Relaxed point defects in Cu2Hg3S4 (P21/c)

Each is one defect in a periodic cell, named by the atoms that it adds and removes. Nearby atoms may have rearranged, and its site needn't be the most stable one. Unless it was free, the lattice is the bulk crystal's, which may come from another functional.

One S vacancy (Cu12Hg18S23, charge -2), loosely relaxed in r2SCAN+rVV10:
53
Lattice="3.0449 -6.7189 -7.1141 5.5391 -6.7189 6.1835 -8.584 -6.7189 0.9307" pbc="T T T"
S 2.033 -7.618 -6.006
S -1.267 -12.111 -4.527
Cu 0.662 -10.996 -4.347
Cu 2.326 -8.933 -4.085
S -5.527 -10.792 -3.429
Hg -0.325 -13.825 -3.115
S 4.43 -8.516 -3.137
Hg -2.508 -9.848 -3.014
Hg -4.774 -12.997 -2.922
S 0.483 -9.265 -2.758
S 0.286 -15.948 -2.244
Hg 0.038 -6.932 -1.906
S 6.037 -11.506 -1.798
S -4.238 -7.899 -1.603
Cu -5.784 -9.608 -1.482
Cu 7.92 -12.585 -1.418
S -2.536 -11.452 -1.145
S 1.443 -12.642 -1.013
S -2.803 -4.69 -0.949
Hg 3.438 -6.692 -0.848
Hg 1.214 -4.683 -0.808
Hg 1.641 -10.22 -0.614
Cu -0.761 -12.601 -0.514
Cu 0.638 -1.343 -0.457
Hg 1.921 -17.139 -0.152
Hg 4.463 -13.186 -0.238
Hg -2.146 -2.655 0.04
Hg -1.964 -16.207 0.233
Cu -1.058 -5.703 0.199
Hg -2.318 -9.653 0.403
Hg -4.578 -6.738 0.551
Cu 0.794 -14.154 0.728
S -6.108 -9.35 0.784
S 2.683 -15.259 1.131
S -1.424 -14.084 1.144
S 2.577 -8.774 1.173
S -1.504 -7.617 1.356
Cu 0.457 -8.566 1.688
S 4.83 -12.272 1.993
S -0.287 -4.468 2.029
S -4.315 -11.593 2.399
Cu 6.455 -10.762 2.387
S -0.295 -10.706 2.447
Hg 3.205 -10.463 2.908
Cu -2.418 -10.758 3.136
Hg 0.533 -12.782 3.272
Hg 0.483 -6.202 3.445
Hg -3.614 -13.6 3.493
Hg -5.834 -10.066 3.611
S 5.583 -8.925 3.592
Cu -0.569 -9.147 4.184
S 1.214 -7.985 4.84
S -1.624 -12.478 5.864

One Cu vacancy (Cu11Hg18S24, charge -1), loosely relaxed in r2SCAN+rVV10:
53
Lattice="3.0449 -6.7189 -7.1141 5.5391 -6.7189 6.1835 -8.584 -6.7189 0.9307" pbc="T T T"
S 1.728 -7.533 -6.029
S -1.135 -12.021 -4.668
Cu 0.621 -10.778 -4.141
S -5.665 -10.866 -3.746
Hg -0.406 -13.886 -3.34
Hg -2.682 -10.006 -3.065
Hg -0.258 -6.967 -3.139
Cu 2.352 -9.305 -3.003
Hg -5.097 -13.03 -2.93
S 4.18 -8.16 -2.484
S 0.147 -15.991 -2.368
S 0.168 -9.233 -2.418
S 5.973 -11.473 -2.018
Cu -6.138 -9.351 -2.02
S -4.333 -8.139 -1.561
Cu 7.766 -12.702 -1.536
S -2.399 -4.792 -1.229
S 1.355 -12.654 -1.11
S -2.628 -11.529 -1.118
S 1.402 -6.002 -1.067
Cu -0.837 -12.719 -0.578
Hg 4.11 -6.683 -0.494
Hg 4.336 -13.454 -0.411
Hg 1.793 -10.477 -0.257
Hg 1.947 -17.306 -0.237
Hg 1.808 -3.827 -0.209
Hg -1.778 -2.95 0.136
Hg -1.881 -16.329 0.234
Hg -1.969 -9.755 0.348
Hg -3.87 -6.578 0.341
Cu 0.575 -7.342 0.532
Cu 0.853 -14.186 0.604
S 2.652 -15.412 1.046
S -1.34 -14.207 1.142
S 2.412 -8.609 1.107
S -1.477 -7.641 1.3
S 4.431 -11.988 1.54
Cu -7.698 -7.481 1.469
Cu 6.267 -10.846 2.004
S -5.902 -8.68 1.959
S -0.228 -4.124 2.42
S -4.211 -12.058 2.5
S -0.25 -10.888 2.5
Hg 5.186 -7.206 2.824
Cu -2.447 -10.838 3.076
Hg 2.63 -10.063 3.061
Hg 0.339 -6.233 3.334
Hg 0.361 -13.016 3.351
S 5.794 -9.317 3.709
Hg -5.824 -10.064 3.999
Cu -0.71 -9.276 4.15
S 1.102 -8.084 4.655
S -1.672 -12.686 5.949

One Hg vacancy (Cu12Hg17S24, charge -2), loosely relaxed in r2SCAN+rVV10:
53
Lattice="3.0449 -6.7189 -7.1141 5.5391 -6.7189 6.1835 -8.584 -6.7189 0.9307" pbc="T T T"
S 1.704 -7.529 -6.083
S -1.264 -11.757 -4.599
S 2.805 -10.704 -4.601
Cu 0.627 -10.763 -4.097
S -5.635 -11.014 -3.907
Hg -0.463 -13.747 -3.575
Hg -0.423 -7.034 -3.236
Hg -2.77 -10.077 -3.092
Hg -5.117 -13.12 -2.95
Cu 2.25 -9.238 -2.872
S 4.147 -8.17 -2.407
S 0.095 -9.139 -2.278
S 5.995 -11.496 -2.075
Cu -6.173 -9.388 -2.09
Cu 7.806 -12.698 -1.606
S -4.278 -8.397 -1.588
S 1.311 -12.581 -1.162
S -2.731 -4.834 -1.052
S 1.34 -5.904 -1.034
S -2.619 -11.423 -0.841
Cu -0.875 -5.924 -0.535
Hg 2.084 -17.438 -0.374
Hg 4.232 -13.528 -0.438
Cu -0.816 -12.616 -0.444
Hg 1.946 -3.717 -0.292
Hg 1.845 -10.504 -0.183
Hg -1.846 -16.369 0.18
Hg -1.947 -2.999 0.29
Cu 0.814 -14.254 0.445
Hg -4.234 -13.347 0.435
Hg -2.087 -9.435 0.371
Cu 0.776 -7.455 0.672
S 2.616 -15.449 0.841
S 2.587 -8.658 1.141
S -1.313 -14.293 1.16
S -1.4 -7.339 1.224
S 4.436 -11.985 1.473
Cu -7.711 -7.511 1.462
Cu 6.332 -10.918 1.942
S -5.856 -8.601 1.98
S -4.158 -12.102 2.554
S -0.157 -11.027 2.598
Hg 5.22 -7.294 2.826
Cu -2.378 -10.83 2.984
Hg 2.704 -10.109 3.137
Hg 0.317 -6.141 3.355
Hg 0.464 -13.127 3.571
S 5.775 -9.449 3.668
Hg -5.748 -10.045 3.973
Cu -0.665 -9.323 4.128
S -2.887 -9.127 4.514
S 1.115 -8.052 4.556
S -1.647 -12.814 5.886

One interstitial S atom (Cu12Hg18S25, charge -2), loosely relaxed in r2SCAN+rVV10:
55
Lattice="3.0449 -6.7189 -7.1141 5.5391 -6.7189 6.1835 -8.584 -6.7189 0.9307" pbc="T T T"
S 1.9 -7.675 -5.913
S -1.265 -12.061 -4.71
Cu 0.695 -11.097 -4.298
S -5.07 -11.718 -4.009
Hg 3.705 -7.081 -3.746
Hg -0.442 -7.457 -3.485
Hg -0.445 -13.788 -3.283
Hg -2.805 -9.958 -3.193
Cu 2.453 -9.673 -3.173
S -6.483 -10.521 -3.018
S 0.302 -9.54 -2.615
S 4.479 -9.053 -2.599
S 0.195 -15.842 -2.331
S -4.286 -7.954 -1.699
S 6.476 -11.473 -1.533
Cu -6.273 -8.922 -1.382
S 1.014 -6.295 -1.334
S -2.711 -11.402 -1.213
S 1.327 -12.603 -1.147
S -2.818 -4.742 -1.048
Hg 4.158 -6.692 -0.755
Hg 4.674 -13.043 -0.558
Cu -0.875 -12.502 -0.648
Hg 2.05 -17.221 -0.461
Cu -1.051 -5.975 -0.536
Hg 1.957 -4.302 -0.492
Hg 1.935 -10.455 -0.317
Cu -0.252 -19.144 0.137
Hg -1.955 -9.673 0.242
Hg -2.018 -2.934 0.263
Hg -4.313 -6.76 0.436
Cu 0.835 -7.648 0.517
Hg -1.84 -16.123 0.561
Cu 0.772 -14.137 0.558
Cu -7.813 -7.928 0.772
S 2.586 -15.355 0.926
S 2.73 -8.633 1.046
S -1.382 -13.87 1.182
S -1.354 -7.569 1.151
S -5.94 -8.962 1.405
S 4.018 -12.278 1.713
S -0.209 -4.455 2.095
S -0.178 -10.632 2.45
S -4.222 -11.679 2.541
Cu 5.405 -10.762 2.473
Cu -2.331 -10.65 2.999
Hg 2.86 -3.604 3.004
Hg 2.69 -9.994 3.112
Hg 0.43 -12.839 3.168
Hg 0.48 -6.393 3.239
Hg -3.538 -13.623 3.713
S 5.567 -8.949 3.87
Cu -0.66 -9.125 4.185
S 1.225 -8.055 4.756
S -1.578 -12.619 5.739

One interstitial Cu atom (Cu13Hg18S24, charge +1), loosely relaxed in r2SCAN+rVV10:
55
Lattice="3.0449 -6.7189 -7.1141 5.5391 -6.7189 6.1835 -8.584 -6.7189 0.9307" pbc="T T T"
S 1.676 -7.461 -5.935
S -0.934 -12.02 -4.663
Cu 0.853 -10.796 -4.191
S -6.015 -10.953 -3.776
Hg -0.35 -7.143 -3.352
Hg -0.273 -13.87 -3.278
Hg -2.301 -10.31 -3.114
Cu 2.499 -9.292 -3.052
Hg -5.142 -12.915 -2.791
S 0.288 -9.269 -2.489
S 4.251 -8.069 -2.47
S 0.199 -16.031 -2.398
S 5.989 -11.465 -2.041
Cu -6.342 -9.235 -2.024
S -4.436 -8.157 -1.667
Cu 7.768 -12.656 -1.429
S 1.359 -5.896 -1.155
S 1.296 -12.643 -1.114
S -2.654 -4.72 -1.066
S -2.647 -11.478 -0.969
Cu -0.839 -5.921 -0.628
Hg 4.291 -13.301 -0.517
Cu -0.886 -12.709 -0.466
Hg 4.263 -6.736 -0.411
Hg 1.998 -17.244 -0.338
Hg 1.913 -3.766 -0.252
Hg 1.812 -10.507 -0.212
Hg -1.932 -16.284 0.165
Hg -1.919 -2.851 0.245
Hg -1.941 -9.56 0.254
Hg -4.293 -6.788 0.45
Cu 0.817 -7.4 0.545
Cu 0.858 -14.16 0.578
S 2.701 -15.4 1.048
S 2.581 -8.642 1.075
S -1.378 -7.423 1.093
S -1.321 -14.262 1.218
S 4.259 -12.04 1.578
Cu -7.764 -7.445 1.615
S -5.923 -8.614 1.996
Cu 5.962 -10.771 2.197
Cu 0.926 -15.961 2.283
S -0.177 -10.802 2.428
S -0.031 -4.099 2.361
S -4.158 -12.009 2.49
Hg 5.132 -7.106 2.947
Cu -2.36 -10.811 2.975
Hg 2.715 -10.012 3.114
Hg 0.453 -6.248 3.25
Hg 0.368 -12.879 3.404
S 5.639 -9.237 3.869
Hg -5.736 -10.056 3.98
Cu -0.661 -9.292 4.141
S 1.123 -8.072 4.647
S -1.665 -12.688 6.045

One interstitial Hg atom (Cu12Hg19S24, charge +2), loosely relaxed in r2SCAN+rVV10:
55
Lattice="3.0449 -6.7189 -7.1141 5.5391 -6.7189 6.1835 -8.584 -6.7189 0.9307" pbc="T T T"
S 1.777 -7.298 -6.004
S -1.104 -12.153 -4.658
S 2.815 -10.741 -4.669
Cu 0.635 -10.876 -4.13
Hg 3.309 -6.21 -3.785
S -5.835 -10.739 -3.63
Hg -0.442 -7.257 -3.362
Hg -0.316 -13.879 -3.168
Hg -2.743 -10.202 -3.167
Hg -2.775 -16.688 -3.033
Cu 2.295 -9.286 -2.917
S 0.102 -9.364 -2.438
S 4.044 -8.026 -2.42
S 5.834 -11.356 -1.96
Cu -6.339 -9.174 -1.891
Cu 7.707 -12.519 -1.558
S -4.388 -8.194 -1.572
S 1.31 -12.741 -1.068
S -2.658 -11.512 -1.102
S 1.056 -5.886 -1.12
S -2.679 -4.591 -0.98
Cu -0.882 -12.715 -0.524
Hg 4.141 -6.558 -0.453
Hg 4.238 -13.377 -0.446
Cu -1.079 -6.007 -0.347
Hg 1.827 -10.583 -0.222
Hg 1.762 -3.84 -0.169
Hg 0.552 -17.043 0.07
Hg -1.847 -9.687 0.207
Hg -1.746 -2.736 0.273
Hg -2.334 -16.154 0.372
Cu 0.869 -7.451 0.536
Cu 0.8 -14.365 0.563
Hg -4.142 -7.072 0.59
S 2.658 -15.574 0.97
S 2.633 -8.704 1.018
S -1.373 -14.157 1.221
S -1.297 -7.625 1.256
Cu -7.665 -7.342 1.477
S 4.354 -12.052 1.618
S -5.98 -8.699 2.015
Cu 6.099 -10.742 2.096
S -0.137 -10.904 2.431
S -4.228 -11.965 2.527
Cu -2.318 -10.929 2.936
Hg 5.153 -7.105 2.887
Hg 2.752 -10.006 3.079
Hg 0.4 -6.129 3.308
Hg 0.397 -13.013 3.378
S 5.613 -9.253 3.805
Cu -0.586 -9.295 4.048
S 1.164 -7.995 4.597
S -2.777 -9.37 4.676
S -1.661 -12.549 6.04
Hg 0.435 -10.693 6.179

One interstitial Hg atom (Cu12Hg19S24, charge +1, atomic moments summing to 0.8 μB), relaxed in r2SCAN+rVV10:
55
Lattice="3.0449 -6.7189 -7.1141 5.5391 -6.7189 6.1835 -8.584 -6.7189 0.9307" pbc="T T T"
S 1.566 -7.437 -5.921
S 2.785 -10.687 -4.703
S -1.136 -12.095 -4.559
Cu 0.625 -10.824 -4.112
Hg 3.344 -6.233 -3.775
S -5.862 -10.824 -3.704
Hg -0.453 -7.244 -3.346
Hg -0.32 -13.871 -3.152
Hg -2.756 -16.746 -3.056
Hg -2.817 -10.15 -3.093
Cu 2.327 -9.245 -2.924
S 0.135 -9.333 -2.394
S 4.115 -8.043 -2.424
Cu -6.242 -9.246 -2.029
S 5.789 -11.369 -1.936
S -4.415 -8.109 -1.492
Cu 7.587 -12.56 -1.406
S -2.439 -4.745 -1.164
S 1.331 -5.935 -1.131
S 1.264 -12.743 -1.046
S -2.692 -11.48 -1.047
Cu -0.836 -6.102 -0.562
Hg 4.176 -13.457 -0.504
Cu -0.921 -12.707 -0.481
Hg 4.189 -6.627 -0.401
Hg 1.821 -10.576 -0.227
Hg 1.801 -3.778 -0.235
Hg 0.885 -17.02 -0.026
Hg -1.892 -9.608 0.202
Hg -1.801 -2.864 0.225
Hg -2.238 -16.205 0.35
Cu 0.878 -7.459 0.591
Hg -4.328 -6.894 0.62
Cu 0.688 -14.262 0.702
S 2.654 -8.7 1.019
S 2.519 -15.361 1.2
S -1.316 -7.52 1.165
S -1.488 -14.155 1.254
S 4.333 -12.092 1.547
Cu -7.884 -7.459 1.596
S -6.068 -8.652 2.049
Cu 6.066 -10.791 2.079
S -0.128 -10.888 2.369
S -4.23 -11.983 2.555
Cu -2.302 -10.959 2.875
Hg 2.894 -10 3.054
Hg 0.387 -6.076 3.245
Hg 0.463 -12.954 3.366
S 5.711 -9.273 3.784
Hg -3.332 -13.735 3.973
Cu -0.63 -9.35 4.033
S 1.102 -7.976 4.482
S -2.831 -9.4 4.627
S -1.856 -12.674 6.138
Hg 0.592 -10.625 6.063

S in place of one Cu atom (Cu11Hg18S25, charge +1), loosely relaxed in r2SCAN+rVV10:
54
Lattice="3.0449 -6.7189 -7.1141 5.5391 -6.7189 6.1835 -8.584 -6.7189 0.9307" pbc="T T T"
S 1.75 -7.376 -5.988
S -1.002 -12.089 -4.694
Cu 0.716 -10.791 -4.255
S -5.768 -10.826 -3.669
Hg -0.451 -7.258 -3.49
Hg -0.346 -13.898 -3.245
Hg -2.737 -10.148 -3.212
Hg -2.625 -16.668 -3.004
Cu 2.31 -9.198 -3.015
Hg -5.167 -12.972 -2.865
S 0.128 -9.325 -2.498
S 0.299 -16.044 -2.397
S 4.124 -8.097 -2.435
S 6.057 -11.469 -2.016
Cu -6.169 -9.326 -1.908
Cu 7.868 -12.648 -1.525
S -4.249 -8.285 -1.457
S -2.629 -11.612 -1.234
S -2.838 -4.47 -1.193
S 1.34 -12.699 -1.133
S 1.007 -5.835 -1.086
Cu -0.854 -12.771 -0.577
Hg 4.263 -13.321 -0.495
S -0.901 -6.151 -0.429
Hg 1.957 -17.299 -0.336
Hg 1.818 -10.537 -0.323
Hg 1.745 -3.732 -0.065
Hg -1.964 -2.694 0.114
Hg -1.871 -9.908 0.241
Hg -1.811 -16.378 0.295
Hg -4.194 -13.432 0.488
Cu 0.617 -7.498 0.488
Hg -4.113 -6.817 0.475
Cu 0.85 -14.196 0.605
S 2.511 -8.614 0.933
S 2.645 -15.435 0.99
S -1.349 -14.228 1.17
S 4.338 -12.004 1.58
S -1.194 -8.1 1.648
Cu -7.666 -7.434 1.562
Cu 6.153 -10.848 2.101
S -5.864 -8.614 2.067
S -0.16 -3.888 2.319
S -4.225 -12.077 2.509
S -0.207 -11.117 2.457
Hg 5.163 -7.205 2.904
Hg 2.424 -9.911 2.976
Cu -2.398 -10.963 3.095
Hg 0.439 -5.924 3.333
Hg 0.488 -13.186 3.383
Cu -0.674 -9.114 3.676
S 5.761 -9.328 3.807
S 1.081 -7.881 4.519
S -1.587 -12.736 5.948

Cu in place of one S atom (Cu13Hg18S23, charge +1), loosely relaxed in r2SCAN+rVV10:
54
Lattice="3.0449 -6.7189 -7.1141 5.5391 -6.7189 6.1835 -8.584 -6.7189 0.9307" pbc="T T T"
S 1.755 -7.461 -6.04
S -1.297 -12.099 -4.495
S 2.649 -10.784 -4.412
Hg 3.215 -6.117 -4.008
Cu 0.437 -10.808 -3.924
S -5.778 -10.644 -3.908
Hg -0.465 -13.988 -3.3
Hg -0.479 -6.951 -3.242
Hg -2.929 -10.004 -3.098
Cu 2.092 -9.272 -2.751
S 3.78 -7.849 -2.425
S -0.07 -9.124 -2.318
S 5.934 -11.373 -2.111
Cu -6.144 -9.222 -2.08
Cu 7.716 -12.649 -1.564
S -4.377 -8.032 -1.491
Cu 1.705 -7.091 -1.405
S 1.374 -12.628 -1.143
S -2.613 -11.395 -1.092
S -2.357 -4.854 -1.029
Cu -0.81 -12.61 -0.636
Cu -0.54 -6.145 -0.578
Hg 4.48 -13.52 -0.428
Hg 1.595 -4.656 -0.435
Hg 1.854 -17.202 -0.23
Hg 2.008 -10.602 -0.121
Hg -1.934 -16.191 0.048
Hg -1.908 -9.544 0.268
Hg -4.22 -13.121 0.43
Hg -1.665 -3.018 0.368
Cu 0.814 -14.12 0.553
Hg -4.462 -6.698 0.56
Cu 0.833 -7.764 0.918
S -1.401 -14.115 1.046
S 2.601 -15.323 1.076
S 2.791 -8.679 1.097
Cu -7.741 -7.686 1.197
S -1.298 -7.416 1.175
S 4.458 -11.913 1.449
S -6.13 -9.18 1.59
Cu 6.195 -10.67 2.054
S -0.016 -10.782 2.408
S -4.032 -11.942 2.54
Cu -2.192 -10.805 2.937
Hg 2.649 -3.433 2.873
Hg 2.974 -10.007 3.233
Hg 0.481 -12.899 3.343
Hg 0.283 -6.208 3.505
Hg -3.288 -13.867 3.73
S 5.816 -9.217 3.822
Cu -0.589 -9.252 4.137
S 1.243 -8.122 4.63
S -2.773 -9.33 4.662
S -1.702 -12.606 5.945

Cu in place of one S atom (Cu13Hg18S23, charge -1), loosely relaxed in r2SCAN+rVV10:
54
Lattice="3.0449 -6.7189 -7.1141 5.5391 -6.7189 6.1835 -8.584 -6.7189 0.9307" pbc="T T T"
S 1.758 -7.629 -6.004
S -0.913 -11.965 -4.792
Cu 0.973 -10.889 -4.499
S -5.817 -10.917 -3.689
Hg -0.119 -13.698 -3.248
Cu 2.505 -9.29 -3.223
Hg -2.663 -10.161 -3.127
Hg -2.634 -16.703 -2.863
Hg -5.074 -13.017 -2.88
S 0.254 -9.522 -2.768
Hg 0.219 -7.021 -2.584
S 0.281 -15.981 -2.455
S 4.07 -8.023 -2.267
S 5.978 -11.481 -1.846
Cu -6.245 -9.645 -1.786
S -4.5 -8.232 -1.525
Cu 1.092 -4.979 -1.504
Cu 7.739 -12.783 -1.443
S -2.82 -4.728 -1.246
S 1.3 -12.81 -1.017
S -2.644 -11.465 -1.029
Hg 1.722 -10.454 -0.609
Hg 3.324 -6.134 -0.563
Cu -1.124 -5.976 -0.574
Cu -0.895 -12.711 -0.501
Hg 4.246 -13.6 -0.413
Hg 1.788 -17.322 -0.314
Hg -1.851 -2.897 -0.034
Cu 0.906 -7.334 0.129
Hg -1.82 -9.584 0.203
Hg -2.05 -16.294 0.401
Hg -4.254 -6.803 0.46
Cu 0.666 -14.313 0.728
S 2.605 -8.691 0.824
Hg -6.161 -10.154 0.864
S 2.508 -15.5 1.061
S -1.154 -7.491 1.103
S -1.509 -14.156 1.225
S 4.299 -12.367 1.646
Cu -7.644 -7.463 1.649
Cu 6.151 -11.254 2.13
S 0.115 -4.136 2.23
S -0.213 -10.932 2.406
S -5.781 -8.286 2.488
S -4.195 -12.107 2.673
Hg 2.699 -10.295 2.714
Hg 5.166 -7.382 2.801
Cu -2.39 -10.854 3.01
Hg 0.627 -6.197 3.279
Hg 0.27 -13.075 3.362
S 5.615 -9.557 3.759
Cu -0.588 -9.321 4.061
S 1.214 -8.113 4.567
S -1.725 -12.795 5.977

Cu in place of one Hg atom (Cu13Hg17S24, charge -1), loosely relaxed in r2SCAN+rVV10:
54
Lattice="3.0449 -6.7189 -7.1141 5.5391 -6.7189 6.1835 -8.584 -6.7189 0.9307" pbc="T T T"
S 1.733 -7.435 -5.904
S -1.093 -12.105 -4.617
Cu 0.681 -10.864 -4.137
S -5.834 -10.87 -3.683
Hg 3.342 -6.258 -3.681
Hg -0.253 -13.979 -3.351
Hg -2.842 -10.24 -3.305
Hg -0.421 -7.228 -3.25
Hg -2.732 -16.78 -3.083
Cu 2.392 -9.339 -2.936
S 0.198 -9.359 -2.418
S 4.185 -8.124 -2.435
S 5.902 -11.487 -1.987
Cu -6.238 -9.277 -2.033
S -4.407 -8.105 -1.567
Cu 7.755 -12.512 -1.319
S 1.343 -12.716 -1.163
S -2.64 -11.49 -1.161
S 1.352 -5.966 -1.069
S -2.587 -4.696 -1.028
Cu 1.417 -16.854 -0.625
Cu -0.856 -12.734 -0.62
Cu -0.839 -5.985 -0.551
Hg 4.199 -13.602 -0.369
Hg 4.333 -6.796 -0.366
Hg 1.847 -3.764 -0.276
Hg 1.88 -10.586 -0.241
Hg -1.927 -9.597 0.105
Hg -1.831 -16.395 0.275
Hg -1.854 -2.82 0.269
Hg -4.433 -6.619 0.4
Cu 0.797 -14.368 0.465
Cu 0.844 -7.502 0.635
S 2.55 -15.644 0.843
S -1.355 -14.216 1.114
S 2.651 -8.721 1.062
S -1.358 -7.531 1.11
S 4.336 -12.111 1.605
Cu -7.678 -7.292 1.567
S -5.967 -8.651 2.01
Cu 6.087 -10.822 2.108
S -0.105 -10.891 2.299
S -0.173 -4.131 2.447
S -4.163 -12.03 2.499
Cu -2.27 -10.965 2.839
Hg 2.874 -10.022 3.125
Hg 0.505 -13.027 3.157
Hg 0.419 -6.25 3.332
S 5.701 -9.231 3.766
Cu -0.563 -9.447 4.04
Hg -3.053 -13.535 4.155
S -2.761 -9.435 4.641
S 1.145 -8.133 4.61
S -1.671 -12.372 6.182

Hg in place of one S atom (Cu12Hg19S23, charge +2), loosely relaxed in r2SCAN+rVV10:
54
Lattice="3.0449 -6.7189 -7.1141 5.5391 -6.7189 6.1835 -8.584 -6.7189 0.9307" pbc="T T T"
S 1.684 -7.464 -5.914
Cu -4.685 -14.09 -5.455
S -1.091 -12.07 -4.613
Cu 0.72 -10.875 -4.158
S -5.583 -10.903 -3.925
Hg -0.368 -13.936 -3.28
Hg -0.29 -7.214 -3.311
Hg -2.657 -10.063 -3.155
Cu 2.415 -9.363 -3.038
Hg -5.029 -12.937 -2.855
S 0.238 -9.333 -2.425
S 4.116 -8.079 -2.413
Cu -6.086 -9.336 -2.34
S 5.946 -11.465 -1.978
S -4.371 -8.12 -1.557
Cu 7.737 -12.678 -1.43
S 1.364 -12.705 -1.151
S -2.605 -11.55 -1.198
S -2.799 -4.61 -1.052
Hg 1.126 -5.868 -0.676
Cu -0.825 -12.721 -0.573
Hg 1.498 -3.006 -0.622
Hg 4.266 -13.463 -0.455
Hg 1.861 -17.169 -0.333
Hg 1.97 -10.585 -0.307
Cu -1.579 -6.232 -0.342
Hg -1.929 -16.238 0.133
Hg -1.945 -9.76 0.213
Hg -1.98 -2.811 0.273
Hg -4.306 -13.345 0.487
Hg -4.425 -6.748 0.494
Cu 0.839 -14.184 0.607
S 2.663 -15.365 1.049
S 2.814 -8.748 1.019
S -1.36 -14.186 1.143
Cu 0.773 -8.066 1.067
S -1.339 -7.69 1.232
S 4.453 -12.073 1.596
Cu 6.39 -11.072 1.768
S -5.928 -8.601 2.135
S -0.152 -4.121 2.346
S -0.119 -10.852 2.404
S -4.18 -11.946 2.471
Cu -2.309 -10.852 2.914
Hg 2.88 -10.112 3.037
Hg 2.727 -3.479 3.047
Hg 0.452 -12.967 3.313
S 5.811 -9.344 3.443
Hg 0.43 -6.177 3.355
Hg -3.272 -13.698 3.899
Cu -0.641 -9.302 4.091
S 1.154 -8.085 4.592
S -2.833 -9.371 4.665
S -1.701 -12.683 6.024

Hg in place of one S atom (Cu12Hg19S23, charge -2), loosely relaxed in r2SCAN+rVV10:
54
Lattice="3.0449 -6.7189 -7.1141 5.5391 -6.7189 6.1835 -8.584 -6.7189 0.9307" pbc="T T T"
S 1.791 -7.719 -6.046
S -1.051 -11.842 -4.775
Cu 0.887 -10.92 -4.429
Hg 3.533 -6.538 -3.805
S -5.709 -11.094 -3.663
Hg -0.339 -13.639 -3.271
Cu 2.427 -9.442 -3.217
Hg -2.688 -10.056 -3.13
Hg -2.686 -16.806 -2.98
Hg -0.259 -7 -2.923
S 0.239 -9.425 -2.721
S 4.252 -8.436 -2.526
S 0.241 -15.803 -2.343
Cu -6.217 -9.573 -1.993
S 5.978 -11.509 -1.74
S -4.488 -8.178 -1.663
Cu 7.774 -12.733 -1.385
S -2.801 -4.842 -1.19
S 1.395 -12.649 -1.052
S -2.665 -11.555 -1.148
Hg 1.196 -5.628 -0.981
Cu -0.829 -12.661 -0.633
Hg 3.878 -6.397 -0.589
Hg 1.768 -10.312 -0.527
Cu -1.257 -6.287 -0.49
Hg 4.354 -13.56 -0.407
Hg 1.828 -17.21 -0.297
Hg -1.789 -3.045 0.022
Hg -1.992 -16.262 0.381
Hg -1.965 -9.836 0.36
Hg -4.429 -6.738 0.416
Cu 0.718 -14.162 0.633
Hg -6.131 -10.029 0.596
Cu 0.583 -7.736 0.697
S 2.592 -8.538 0.945
S 2.532 -15.361 1.044
S -1.476 -14.079 1.149
S -1.536 -7.645 1.259
S 4.351 -12.125 1.565
Cu -7.635 -7.456 1.558
Cu 6.215 -11.017 2.033
S 0.019 -4.32 2.214
S -5.73 -8.226 2.344
S -0.182 -10.788 2.457
S -4.19 -11.802 2.734
Hg 5.079 -7.118 2.833
Hg 2.827 -10.17 2.857
Cu -2.305 -10.78 3.15
Hg 0.327 -12.988 3.262
Hg 0.592 -6.337 3.297
S 5.636 -9.309 3.593
Cu -0.64 -9.201 4.159
S 1.27 -8.191 4.649
S -1.726 -12.635 5.931

Hg in place of one Cu atom (Cu11Hg19S24, charge +1), loosely relaxed in r2SCAN+rVV10:
54
Lattice="3.0449 -6.7189 -7.1141 5.5391 -6.7189 6.1835 -8.584 -6.7189 0.9307" pbc="T T T"
S 1.715 -7.369 -5.953
S -1.132 -12.092 -4.634
Cu 0.68 -10.893 -4.199
S -5.715 -10.831 -3.745
Hg -0.304 -7.293 -3.501
Hg -0.379 -13.924 -3.281
Hg -2.736 -16.792 -3.08
Hg -2.761 -10.08 -3.113
Cu 2.409 -9.333 -3.045
Hg -5.127 -12.953 -2.862
S 0.216 -9.36 -2.49
S 4.188 -8.118 -2.511
S 0.191 -16.055 -2.404
S 5.955 -11.473 -2.008
Cu -6.22 -9.325 -2.023
Cu 7.769 -12.648 -1.537
S -4.395 -8.155 -1.526
S 1.342 -12.676 -1.149
S -2.618 -11.512 -1.123
S 1.436 -6.013 -1.118
S -3.017 -4.502 -1.002
Hg -0.99 -5.809 -0.665
Cu -0.843 -12.726 -0.573
Hg 4.204 -13.329 -0.492
Hg 1.892 -17.25 -0.256
Hg 1.892 -10.539 -0.289
Hg 1.954 -3.85 -0.244
Hg -1.853 -16.359 0.257
Hg -1.872 -9.728 0.263
Hg -2.067 -2.696 0.295
Hg -4.161 -13.482 0.462
Hg -4.354 -6.834 0.526
Cu 0.856 -14.169 0.586
Cu 0.858 -7.524 0.624
S 2.702 -8.701 1.006
S 2.643 -15.397 1.064
S -1.331 -14.224 1.155
S -1.305 -7.656 1.26
Cu -7.739 -7.444 1.505
S 4.407 -12.042 1.608
S -5.977 -8.701 2.012
Cu 6.222 -10.847 2.061
S -0.202 -4.102 2.3
S -4.148 -12.072 2.48
S -0.169 -10.883 2.453
Hg 5.166 -7.203 2.899
Cu -2.366 -10.863 3.004
Hg 2.717 -10.01 3.045
Hg 0.366 -13.024 3.339
Hg 0.396 -6.166 3.286
S 5.705 -9.348 3.794
Cu -0.674 -9.297 4.11
S 1.091 -8.033 4.602
S -1.677 -12.673 5.973
